Relaxed structures from a DFT study of interstitial B in a stack of amorphous HfO2 between Ru(0001) electrodes

They can include metastable forms and reference structures, such as a clean host or a free molecule. Learned potentials proposed many of the starting structures, and made any amorphous part.

A periodic cell (BHf43O86Ru75), relaxed in r2SCAN:
205
Lattice="9.7515 0 0 0.3751 9.7442 0 0.8912 0.2495 27.3937" pbc="T T T"
Ru 9.386 0.39 0.031
Ru 2.238 1.024 0.035
Ru 7.495 2.358 0.035
Ru 5.687 4.237 0.022
Ru 8.999 7.462 0.021
Ru 0.33 2.897 0.108
Ru 8.236 4.87 0.068
Ru 3.751 0.564 2.049
Ru 6.368 1.22 2.037
Ru 4.493 3.174 2.033
Ru 2.626 5.145 1.992
Ru 5.238 5.803 2.008
Ru 7.862 6.422 2.046
Ru 0.756 7.063 2.018
Ru 3.385 7.72 2.003
Ru 6.008 8.378 2.003
Ru 8.994 1.859 2.12
Ru 1.867 2.516 2.139
Ru 7.127 3.805 2.14
Ru 9.758 4.486 2.111
Ru 8.611 9.019 2.066
Ru 1.506 9.666 2.053
Ru 9.368 0.348 4.229
Ru 2.245 1.006 4.216
Ru 4.875 1.654 4.196
Ru 7.489 2.276 4.212
Ru 0.355 2.962 4.21
Ru 2.985 3.658 4.176
Ru 5.6 4.302 4.168
Ru 8.25 4.935 4.194
Ru 1.142 5.594 4.201
Ru 3.743 6.233 4.19
Ru 6.354 6.887 4.192
Ru 9.021 7.525 4.2
Ru 1.885 8.16 4.21
Ru 4.502 8.81 4.203
Ru 7.107 9.457 4.205
Ru 1.848 2.576 6.315
Ru 4.478 3.198 6.271
Ru 7.09 3.824 6.273
Ru 9.745 4.498 6.312
Ru 2.624 5.163 6.328
Ru 7.864 6.446 6.3
Ru 3.737 0.584 6.359
Ru 6.35 1.237 6.377
Ru 8.993 1.867 6.367
Ru 5.239 5.804 6.358
Ru 0.74 7.099 6.387
Ru 3.366 7.746 6.397
Ru 5.96 8.407 6.384
Ru 8.599 9.038 6.385
Ru 1.465 9.677 6.357
Ru 3.036 3.635 8.323
Ru 8.194 4.924 8.27
Ru 2.208 1.106 8.36
Ru 4.838 1.755 8.39
Ru 7.474 2.349 8.382
Ru 10.038 2.993 8.403
Ru 5.629 4.268 8.353
Ru 6.399 6.869 8.42
Ru 8.928 7.471 8.4
Ru 9.331 0.308 8.489
Ru 1.126 5.546 8.469
Ru 3.771 6.16 8.504
Ru 1.923 8.218 8.508
Ru 7.065 9.544 8.466
Ru 4.427 8.938 8.55
B 2.781 9.4 10.248
O 9.029 3.212 10.337
O 7.747 6.933 10.336
O 1.98 0.995 10.471
O 6.692 0.202 10.586
O 1.361 5.118 10.616
O 3.83 5.77 10.792
O 9.644 9.701 10.775
Hf 9.012 5.247 10.913
Hf 2.146 7.01 10.937
Hf 3.032 3.702 11.126
Hf 5.818 6.151 11.093
Hf 4.815 0.184 11.187
Hf 9.944 1.751 11.285
O 4.343 2.135 11.595
O 7.12 4.752 11.648
Hf 8.235 8.536 11.575
O 3.135 8.843 11.563
O 9.974 7.156 11.684
O 5.979 8.048 11.857
O 1.465 3.043 12.162
O 3.664 4.171 12.95
O 9.341 4.745 12.956
O 2.382 6.929 13.116
O 5.474 5.969 13.186
O 8.085 6.942 13.237
O 4.562 0.21 13.326
O 9.312 1.657 13.274
O 7.727 9.387 13.408
Hf 7.359 4.69 13.746
Hf 4.505 2.381 13.761
O 6.369 2.989 13.764
Hf 10.139 6.536 13.75
Hf 2.95 9.193 13.807
O 2.355 1.46 13.873
Hf 6.31 7.838 13.953
Hf 0.942 2.882 14.28
Hf 3.699 5.777 14.327
O 0.804 8.66 14.362
O 1.607 4.923 14.557
O 4.361 7.84 14.632
Hf 8.504 0.528 14.819
O 6.829 6.052 15.233
O 8.741 3.822 15.256
O 4.338 4.136 15.301
O 4.458 1.525 15.703
O 9.647 6.524 15.791
O 2.779 9.391 15.836
O 9.991 1.482 15.92
O 6.534 8.585 15.894
O 2.666 6.682 16.148
O 7.387 1.473 16.191
O 2.011 3.057 16.23
Hf 1.214 8.262 16.523
O 8.95 8.863 16.452
Hf 4.753 9.382 16.489
Hf 1.408 5.04 16.65
Hf 7.714 7.002 16.75
Hf 4.102 3.095 16.974
Hf 8.02 3.314 17.05
O 6.01 3.517 17.703
O 5.372 6.453 17.683
Hf 1.064 1.873 17.805
O 3.136 4.715 17.833
Hf 7.537 0.212 17.933
O 9.996 3.866 17.911
O 7.937 5.304 17.879
O 5.567 0.595 17.996
O 1.08 6.619 18.056
O 3.901 8.701 18.127
O 1.124 9.565 18.153
O 3.077 1.746 18.259
Hf 3.398 6.741 18.381
O 8.573 1.91 18.457
O 7.577 8.042 18.501
Hf 6.077 5.153 18.996
Hf 4.396 0.759 19.674
Hf 9.629 5.479 19.682
O 2.487 7.546 20.04
O 4.352 5.995 20.058
O 8.664 9.725 20.054
O 7.39 6.109 20.238
Hf 1.077 8.978 20.205
O 1.591 4.807 20.281
O 10.454 1.537 20.383
O 8.535 3.902 20.365
O 9.564 7.397 20.436
O 5.592 8.712 20.381
O 6.187 1.414 20.653
O 5.704 4.025 20.654
Hf 7.514 8.078 20.705
Hf 8.38 1.97 20.818
O 3.262 9.71 20.792
O 3.644 2.457 20.874
Hf 3.237 4.536 21.304
Hf 4.066 7.752 21.384
Hf 7.055 5.018 22.001
Hf 2.041 1.431 22.059
Hf 5.358 2.421 22.237
O 5.939 6.854 22.182
O 1.271 9.27 22.209
O 2.976 6.228 22.421
O 7.346 3.016 22.468
O 8.899 5.66 22.5
O 8.938 1.298 22.747
O 2.031 3.434 22.689
O 7.755 8.597 22.728
O 4.801 4.252 22.915
O 3.994 1.159 23.003
O 4.099 8.338 23.357
Hf 9.466 9.124 23.573
O 1.726 1.283 24.146
O 6.958 5.345 24.111
O 10.379 7.404 24.064
Hf 6.184 7.473 24.14
Hf 2.649 6.902 24.292
Hf 8.007 2.23 24.383
O 5.998 2.373 24.438
Hf 9.136 5.801 24.449
O 9.368 3.685 24.475
Hf 1.645 3.255 24.709
Hf 3.54 0.241 24.75
Hf 5.339 4.301 24.954
O 4.597 6.316 25.04
O 1.586 5.343 25.058
O 8.475 0.424 25.185
O 7.936 7.389 25.195
O 3.548 3.526 25.297
O 5.683 9.111 25.252
O 2.607 8.598 25.371
Ru 1.938 5.735 27.318
Ru 4.644 6.413 27.283
Ru 7.355 7.092 27.298
Ru 5.435 9.076 27.331
Ru 8.086 9.754 27.328
Ru 5.793 1.936 27.36
Ru 3.817 3.797 27.382
Ru 2.76 8.438 27.387

A periodic cell (BHf43O86Ru75), relaxed in r2SCAN:
205
Lattice="9.7515 0 0 0.3751 9.7442 0 0.8912 0.2495 27.3937" pbc="T T T"
Ru 9.505 0.313 0.04
Ru 7.608 2.276 0.035
Ru 5.791 4.162 0.004
Ru 9.116 7.391 0.027
Ru 1.969 8.117 0.011
Ru 2.352 0.951 0.051
Ru 0.436 2.819 0.116
Ru 8.343 4.798 0.057
Ru 6.483 1.136 2.028
Ru 4.614 3.092 2.031
Ru 2.745 5.066 1.993
Ru 5.356 5.718 1.997
Ru 7.977 6.34 2.042
Ru 0.867 6.982 2.036
Ru 3.503 7.64 2.011
Ru 6.124 8.292 1.993
Ru 3.87 0.479 2.052
Ru 9.112 1.775 2.131
Ru 1.988 2.432 2.142
Ru 7.247 3.725 2.121
Ru 9.874 4.4 2.111
Ru 8.728 8.933 2.062
Ru 1.624 9.585 2.069
Ru 9.488 0.256 4.227
Ru 2.382 0.91 4.224
Ru 5.004 1.564 4.176
Ru 7.616 2.196 4.209
Ru 0.487 2.87 4.208
Ru 3.118 3.57 4.173
Ru 5.731 4.216 4.162
Ru 8.375 4.84 4.202
Ru 1.271 5.498 4.197
Ru 3.872 6.139 4.182
Ru 6.486 6.787 4.183
Ru 9.133 7.428 4.203
Ru 2.006 8.071 4.224
Ru 4.631 8.723 4.201
Ru 7.239 9.362 4.201
Ru 2.004 2.454 6.28
Ru 4.62 3.091 6.263
Ru 7.222 3.724 6.289
Ru 9.87 4.388 6.321
Ru 2.752 5.059 6.336
Ru 8 6.32 6.344
Ru 3.863 0.483 6.36
Ru 6.491 1.137 6.351
Ru 9.119 1.768 6.367
Ru 5.371 5.7 6.359
Ru 0.849 6.988 6.369
Ru 3.509 7.633 6.363
Ru 6.108 8.288 6.367
Ru 8.735 8.929 6.389
Ru 1.604 9.606 6.384
Ru 0.582 2.845 8.343
Ru 3.188 3.536 8.301
Ru 8.362 4.74 8.35
Ru 5 1.661 8.359
Ru 7.571 2.249 8.383
Ru 5.729 4.164 8.357
Ru 1.233 5.441 8.441
Ru 6.551 6.78 8.432
Ru 9.097 7.366 8.415
Ru 2.031 8.105 8.438
Ru 7.184 9.445 8.441
Ru 9.44 0.216 8.508
Ru 3.869 6.066 8.505
Ru 4.592 8.754 8.492
Ru 2.392 0.951 8.576
B 3.007 9.141 10.004
O 1.568 2.131 10.159
O 8.651 3.449 10.286
O 7.614 7.064 10.358
O 6.629 0.315 10.58
O 1.198 5.19 10.611
O 3.689 5.818 10.779
O 9.299 0.114 10.892
Hf 2.018 7.059 10.927
Hf 8.819 5.43 10.972
Hf 2.752 3.705 11.119
Hf 5.64 6.299 11.089
Hf 4.709 0.292 11.151
Hf 9.617 2.038 11.3
O 2.984 9.061 11.426
O 4.117 2.193 11.6
Hf 8.168 8.69 11.581
O 6.927 4.902 11.655
O 9.859 7.26 11.671
O 5.826 8.172 11.851
O 1.174 3.206 12.303
O 3.448 4.235 12.947
O 9.136 4.903 12.975
O 2.255 7.082 13.094
O 5.305 6.083 13.18
O 7.959 7.105 13.21
O 4.413 0.297 13.299
O 9.097 1.801 13.345
O 7.581 9.527 13.393
Hf 4.325 2.477 13.742
O 6.196 3.09 13.732
Hf 7.173 4.791 13.749
Hf 9.993 6.664 13.772
Hf 2.805 9.296 13.788
O 2.198 1.549 13.873
Hf 6.167 7.963 13.935
Hf 0.776 2.975 14.332
Hf 3.548 5.861 14.31
O 10.399 8.76 14.37
O 1.448 5.043 14.564
O 4.226 7.949 14.637
Hf 8.352 0.614 14.841
O 6.698 6.176 15.204
O 8.597 3.925 15.273
O 4.213 4.248 15.298
O 4.323 1.621 15.686
O 9.516 6.629 15.811
O 2.642 9.483 15.814
O 6.418 8.699 15.873
O 9.848 1.572 15.969
O 2.546 6.773 16.146
O 7.255 1.565 16.22
O 1.891 3.153 16.243
Hf 1.091 8.351 16.538
O 8.828 8.953 16.492
Hf 4.624 9.477 16.463
Hf 1.29 5.139 16.662
Hf 7.56 7.089 16.761
Hf 3.993 3.185 16.968
Hf 7.922 3.391 17.066
O 5.899 3.589 17.706
O 5.302 6.538 17.675
Hf 0.962 1.953 17.825
O 3.037 4.806 17.826
O 9.9 3.957 17.942
O 7.82 5.377 17.852
Hf 7.423 0.297 17.962
O 5.452 0.667 17.979
O 0.991 6.697 18.076
O 3.799 8.78 18.11
O 1.051 9.639 18.168
O 2.983 1.828 18.26
Hf 3.315 6.819 18.372
O 8.489 1.977 18.483
O 7.457 8.124 18.518
Hf 5.992 5.221 18.992
Hf 4.31 0.812 19.665
Hf 9.587 5.523 19.726
O 4.284 6.055 20.042
O 2.417 7.588 20.048
O 8.604 9.77 20.064
O 7.333 6.155 20.224
Hf 1.01 9.029 20.211
O 1.546 4.84 20.311
O 10.394 1.592 20.405
O 8.454 3.954 20.368
O 9.495 7.452 20.448
O 5.518 8.769 20.391
O 6.132 1.463 20.622
O 5.619 4.084 20.654
Hf 7.442 8.121 20.702
Hf 8.332 2.008 20.816
O 3.187 9.748 20.787
O 3.596 2.483 20.881
Hf 3.217 4.565 21.309
Hf 4.006 7.79 21.384
Hf 7.024 5.038 21.976
Hf 2 1.456 22.077
Hf 5.322 2.437 22.233
O 5.898 6.873 22.169
O 1.221 9.3 22.218
O 2.955 6.248 22.428
O 7.311 3.039 22.454
O 8.889 5.676 22.459
O 2.016 3.455 22.707
O 7.701 8.61 22.735
O 8.873 1.29 22.751
O 4.774 4.262 22.928
O 3.969 1.166 22.996
O 4.068 8.354 23.363
Hf 9.424 9.112 23.582
O 6.961 5.349 24.086
O 10.39 7.407 24.058
Hf 6.19 7.48 24.123
O 1.716 1.289 24.162
Hf 2.657 6.908 24.309
Hf 7.994 2.236 24.372
O 5.989 2.367 24.425
Hf 9.14 5.798 24.408
O 9.365 3.687 24.466
Hf 1.649 3.261 24.735
Hf 3.544 0.248 24.754
Hf 5.345 4.304 24.951
O 4.612 6.312 25.039
O 1.602 5.341 25.065
O 8.463 0.432 25.19
O 7.96 7.387 25.153
O 5.69 9.104 25.242
O 3.568 3.497 25.303
O 2.621 8.597 25.402
Ru 2.045 5.669 27.326
Ru 4.744 6.352 27.281
Ru 7.465 7.023 27.275
Ru 5.533 9.007 27.328
Ru 8.19 9.681 27.325
Ru 5.899 1.867 27.351
Ru 3.912 3.725 27.385

A periodic cell (BHf43O86Ru75), relaxed in r2SCAN:
205
Lattice="9.7515 0 0 0.3751 9.7442 0 0.8912 0.2495 27.3937" pbc="T T T"
Ru 9.466 0.276 0.034
Ru 2.312 0.923 0.045
Ru 7.572 2.237 0.04
Ru 5.756 4.123 0.003
Ru 9.075 7.346 0.02
Ru 1.935 8.082 0.001
Ru 0.404 2.785 0.109
Ru 8.307 4.756 0.051
Ru 3.831 0.443 2.048
Ru 6.444 1.094 2.034
Ru 4.574 3.056 2.03
Ru 2.705 5.021 1.988
Ru 5.318 5.675 2.002
Ru 7.938 6.292 2.039
Ru 0.827 6.938 2.027
Ru 3.462 7.595 2.001
Ru 6.087 8.25 1.991
Ru 9.078 1.737 2.121
Ru 1.951 2.401 2.14
Ru 7.206 3.685 2.124
Ru 9.836 4.359 2.11
Ru 8.692 8.888 2.052
Ru 1.582 9.544 2.057
Ru 9.443 0.215 4.219
Ru 2.334 0.877 4.2
Ru 4.96 1.525 4.192
Ru 7.577 2.164 4.202
Ru 0.454 2.828 4.218
Ru 3.08 3.518 4.193
Ru 5.694 4.165 4.174
Ru 8.336 4.79 4.209
Ru 1.234 5.446 4.197
Ru 3.833 6.078 4.175
Ru 6.443 6.737 4.188
Ru 9.085 7.384 4.199
Ru 1.959 8.027 4.199
Ru 4.591 8.671 4.182
Ru 7.201 9.315 4.19
Ru 3.795 0.402 6.318
Ru 6.48 1.083 6.316
Ru 1.963 2.398 6.324
Ru 4.591 3.06 6.288
Ru 7.174 3.683 6.315
Ru 9.829 4.347 6.338
Ru 2.707 5.011 6.343
Ru 7.957 6.273 6.338
Ru 3.456 7.588 6.324
Ru 1.551 9.543 6.347
Ru 9.083 1.738 6.37
Ru 5.328 5.648 6.368
Ru 0.818 6.947 6.359
Ru 6.056 8.249 6.355
Ru 8.688 8.886 6.379
Ru 4.929 1.528 8.331
Ru 2.304 0.895 8.431
Ru 7.54 2.191 8.367
Ru 0.546 2.822 8.375
Ru 3.152 3.478 8.366
Ru 5.693 4.105 8.445
Ru 8.329 4.68 8.389
Ru 1.2 5.44 8.445
Ru 6.505 6.743 8.427
Ru 9.071 7.333 8.399
Ru 1.956 8.066 8.365
Ru 4.539 8.671 8.44
Ru 7.118 9.395 8.431
Ru 9.425 0.175 8.498
Ru 3.824 6.094 8.489
B 4.568 2.745 9.936
O 1.586 2.119 10.195
O 8.72 3.557 10.303
O 7.584 7.109 10.35
O 6.531 0.235 10.536
O 1.184 5.373 10.616
O 9.223 0.185 10.834
O 3.639 5.986 10.777
Hf 2.092 7.397 10.922
Hf 8.831 5.538 11.004
Hf 4.552 0.213 11.056
Hf 2.589 3.961 11.1
Hf 5.624 6.32 11.103
Hf 9.629 2.083 11.291
O 4.326 2.411 11.273
Hf 8.135 8.741 11.573
O 6.945 4.941 11.665
O 9.89 7.398 11.67
O 2.976 9.102 11.658
O 5.767 8.194 11.891
O 1.152 3.28 12.313
O 3.485 4.274 12.887
O 9.174 4.959 12.985
O 4.39 0.568 13.141
O 2.241 7.042 13.118
O 7.966 7.102 13.133
O 5.327 6.095 13.215
O 9.121 1.821 13.343
O 7.583 9.53 13.422
O 6.233 3.133 13.728
Hf 7.212 4.832 13.743
Hf 2.845 9.43 13.727
Hf 4.359 2.574 13.76
Hf 10.031 6.717 13.761
O 2.226 1.676 13.899
Hf 6.228 7.946 13.966
Hf 3.55 5.923 14.291
Hf 0.77 3.036 14.351
O 10.425 8.826 14.372
O 1.471 5.066 14.583
O 4.262 8.101 14.557
Hf 8.384 0.641 14.839
O 6.76 6.228 15.201
O 8.605 3.962 15.265
O 4.2 4.273 15.273
O 4.372 1.667 15.663
O 9.559 6.674 15.804
O 2.666 9.551 15.846
O 6.433 8.711 15.893
O 9.851 1.637 15.982
O 2.615 6.819 16.129
O 7.278 1.592 16.219
O 1.915 3.189 16.266
Hf 1.139 8.403 16.522
O 8.858 8.989 16.499
Hf 4.639 9.523 16.46
Hf 1.337 5.184 16.67
Hf 7.61 7.13 16.782
Hf 4.015 3.216 16.964
Hf 7.951 3.415 17.06
O 5.93 3.628 17.684
O 5.34 6.571 17.673
Hf 0.991 1.988 17.83
O 3.086 4.847 17.825
O 9.928 4.002 17.944
O 7.855 5.409 17.858
Hf 7.447 0.333 17.963
O 5.48 0.714 17.972
O 1.048 6.745 18.062
O 3.852 8.823 18.131
O 1.078 9.676 18.169
O 3.018 1.859 18.252
Hf 3.353 6.861 18.371
O 8.511 2.011 18.488
O 7.482 8.16 18.526
Hf 6.016 5.248 18.987
Hf 4.334 0.823 19.657
Hf 9.607 5.533 19.718
O 4.311 6.081 20.04
O 2.444 7.607 20.047
O 8.634 9.791 20.069
O 7.349 6.179 20.227
Hf 1.034 9.046 20.2
O 1.568 4.854 20.301
O 10.417 1.617 20.402
O 8.474 3.978 20.373
O 9.519 7.466 20.435
O 5.546 8.788 20.403
O 6.157 1.479 20.616
O 5.634 4.103 20.646
Hf 7.471 8.142 20.71
Hf 8.353 2.028 20.817
O 3.208 9.764 20.78
O 3.616 2.495 20.875
Hf 3.241 4.581 21.302
Hf 4.027 7.808 21.387
Hf 7.038 5.053 21.973
Hf 2.021 1.472 22.067
Hf 5.337 2.446 22.227
O 5.912 6.885 22.177
O 1.24 9.312 22.208
O 7.324 3.054 22.45
O 2.967 6.262 22.422
O 8.896 5.695 22.465
O 8.889 1.308 22.747
O 2.03 3.467 22.701
O 7.731 8.614 22.745
O 4.778 4.267 22.921
O 3.984 1.172 22.991
O 4.08 8.359 23.368
Hf 9.455 9.133 23.577
O 1.722 1.292 24.149
O 6.963 5.347 24.086
O 10.39 7.415 24.068
Hf 6.192 7.477 24.133
Hf 2.66 6.912 24.305
Hf 8.001 2.244 24.369
O 5.996 2.368 24.411
Hf 9.141 5.803 24.414
O 9.369 3.697 24.463
Hf 3.548 0.255 24.749
Hf 1.652 3.263 24.724
Hf 5.344 4.3 24.947
O 4.609 6.305 25.034
O 1.612 5.339 25.06
O 8.481 0.442 25.189
O 7.951 7.373 25.181
O 5.691 9.104 25.249
O 3.573 3.469 25.295
O 2.624 8.602 25.393
Ru 2.014 5.635 27.318
Ru 4.709 6.317 27.279
Ru 7.427 6.982 27.28
Ru 5.502 8.972 27.33
Ru 8.152 9.642 27.326
Ru 5.859 1.825 27.363
Ru 3.887 3.691 27.377

A periodic cell (BHf43O86Ru75), relaxed in r2SCAN:
205
Lattice="9.7515 0 0 0.3751 9.7442 0 0.8912 0.2495 27.3937" pbc="T T T"
Ru 9.518 0.304 0.017
Ru 2.361 0.948 0.019
Ru 7.62 2.268 0.012
Ru 8.356 4.785 0.026
Ru 0.449 2.81 0.094
Ru 3.885 0.471 2.015
Ru 6.493 1.124 2.001
Ru 4.624 3.079 1.998
Ru 2.754 5.052 1.964
Ru 5.364 5.704 1.968
Ru 7.99 6.323 2.012
Ru 0.877 6.965 2.003
Ru 3.512 7.628 1.976
Ru 6.132 8.279 1.963
Ru 8.74 8.918 2.03
Ru 1.639 9.572 2.036
Ru 9.122 1.761 2.099
Ru 2.001 2.424 2.12
Ru 7.256 3.716 2.092
Ru 9.888 4.39 2.088
Ru 5.737 4.194 4.129
Ru 6.5 6.759 4.145
Ru 9.504 0.251 4.191
Ru 2.398 0.9 4.185
Ru 5.006 1.555 4.153
Ru 7.622 2.186 4.181
Ru 0.505 2.862 4.188
Ru 3.138 3.551 4.162
Ru 8.398 4.829 4.171
Ru 1.285 5.478 4.178
Ru 3.883 6.114 4.154
Ru 9.148 7.402 4.163
Ru 2.013 8.05 4.175
Ru 4.631 8.711 4.152
Ru 7.244 9.353 4.16
Ru 7.236 3.732 6.218
Ru 3.881 0.444 6.34
Ru 6.515 1.128 6.336
Ru 9.126 1.789 6.316
Ru 2.025 2.426 6.289
Ru 4.651 3.084 6.254
Ru 9.884 4.374 6.314
Ru 2.768 5.033 6.325
Ru 5.388 5.671 6.346
Ru 8.01 6.297 6.307
Ru 0.883 6.974 6.346
Ru 3.514 7.624 6.313
Ru 6.091 8.251 6.261
Ru 8.745 8.903 6.3
Ru 1.638 9.567 6.319
Ru 0.611 2.84 8.332
Ru 3.209 3.511 8.304
Ru 7.238 9.343 8.327
Ru 9.481 0.2 8.361
Ru 2.394 0.938 8.429
Ru 5 1.599 8.354
Ru 7.572 2.178 8.409
Ru 5.751 4.123 8.357
Ru 8.388 4.707 8.353
Ru 1.261 5.454 8.439
Ru 6.555 6.773 8.397
Ru 9.132 7.37 8.359
Ru 2.017 8.096 8.371
Ru 4.618 8.725 8.442
Ru 3.889 6.086 8.492
B 7.463 0.829 10.059
O 1.543 2.087 10.183
O 8.776 3.647 10.33
O 7.567 7.143 10.357
O 1.21 5.365 10.643
O 8.759 0.391 10.76
O 3.667 5.932 10.777
Hf 2.079 7.308 10.92
O 6.479 0.627 11.027
Hf 8.851 5.583 10.973
Hf 2.708 3.821 11.12
Hf 5.627 6.337 11.091
Hf 4.361 0.268 11.249
Hf 9.641 2.194 11.314
O 3.974 2.196 11.616
O 6.933 4.958 11.634
O 9.851 7.496 11.694
Hf 8.005 8.641 11.739
O 2.92 9.076 11.726
O 5.832 8.23 11.876
O 1.178 3.302 12.345
O 3.475 4.287 12.921
O 9.141 4.983 12.96
O 2.19 7.008 13.137
O 5.287 6.116 13.188
O 7.905 7.095 13.183
O 9.133 1.791 13.349
O 4.404 0.347 13.364
O 7.541 9.48 13.564
O 6.183 3.131 13.706
Hf 7.166 4.827 13.727
Hf 4.316 2.511 13.753
Hf 9.997 6.679 13.799
Hf 2.752 9.328 13.828
O 2.19 1.598 13.935
Hf 6.102 7.961 14.022
Hf 3.516 5.874 14.311
Hf 0.78 2.99 14.392
O 10.402 8.795 14.412
O 1.432 5.034 14.618
O 4.16 7.966 14.632
Hf 8.369 0.65 14.879
O 6.693 6.205 15.204
O 8.566 3.934 15.253
O 4.176 4.246 15.298
O 4.325 1.653 15.704
O 9.509 6.647 15.825
O 2.613 9.51 15.918
O 9.818 1.63 16.03
O 6.336 8.672 15.956
O 7.234 1.573 16.238
O 2.54 6.791 16.191
O 1.885 3.164 16.299
O 8.799 8.968 16.506
Hf 4.589 9.532 16.521
Hf 1.069 8.357 16.578
Hf 1.294 5.153 16.711
Hf 7.535 7.098 16.796
Hf 3.988 3.198 16.986
Hf 7.926 3.394 17.065
O 5.902 3.596 17.701
O 5.305 6.54 17.683
O 7.806 5.378 17.848
Hf 0.957 1.966 17.89
O 3.045 4.821 17.861
Hf 7.412 0.31 17.985
O 5.451 0.709 18.006
O 9.888 3.972 17.975
O 0.973 6.709 18.111
O 3.835 8.803 18.194
O 1.027 9.646 18.199
O 2.988 1.824 18.274
Hf 3.321 6.838 18.39
O 8.471 1.987 18.505
O 7.448 8.135 18.544
Hf 5.99 5.217 18.993
Hf 4.306 0.806 19.687
Hf 9.592 5.517 19.785
O 4.294 6.069 20.05
O 2.409 7.577 20.07
O 8.606 9.769 20.083
O 7.324 6.154 20.226
Hf 1.006 9.023 20.228
O 1.555 4.824 20.331
O 10.398 1.609 20.393
O 8.425 3.951 20.371
O 5.524 8.783 20.429
O 9.491 7.454 20.481
O 6.143 1.465 20.639
O 5.595 4.081 20.654
Hf 7.441 8.116 20.718
Hf 8.321 2.004 20.826
O 3.177 9.742 20.8
O 3.601 2.472 20.889
Hf 3.244 4.561 21.31
Hf 4.006 7.79 21.395
Hf 7.012 5.029 21.97
Hf 1.999 1.461 22.077
Hf 5.326 2.426 22.247
O 5.904 6.872 22.175
O 1.216 9.314 22.224
O 8.899 5.652 22.417
O 2.973 6.236 22.434
O 7.31 3.037 22.464
O 2.038 3.455 22.711
O 7.699 8.61 22.746
O 8.866 1.281 22.755
O 4.799 4.262 22.928
O 3.97 1.16 22.999
O 4.063 8.349 23.368
Hf 9.427 9.101 23.591
O 10.406 7.387 24.008
O 6.985 5.351 24.077
Hf 6.216 7.483 24.121
O 1.716 1.287 24.157
Hf 2.669 6.9 24.311
Hf 8.003 2.233 24.377
O 5.997 2.359 24.439
O 9.379 3.682 24.442
Hf 9.159 5.786 24.371
Hf 3.539 0.238 24.748
Hf 1.66 3.254 24.736
Hf 5.366 4.308 24.95
O 4.63 6.311 25.027
O 1.601 5.336 25.057
O 8.001 7.393 25.126
O 8.467 0.424 25.192
O 5.702 9.109 25.222
O 3.583 3.509 25.285
O 2.591 8.602 25.385
Ru 7.476 7.014 27.245
Ru 5.907 1.862 27.308
Ru 2.058 5.66 27.297
Ru 4.752 6.347 27.254
Ru 5.546 8.998 27.301
Ru 8.204 9.671 27.301
Ru 3.924 3.718 27.361
Ru 6.7 4.402 27.374
Ru 10.016 7.628 27.389
Ru 2.868 8.354 27.377
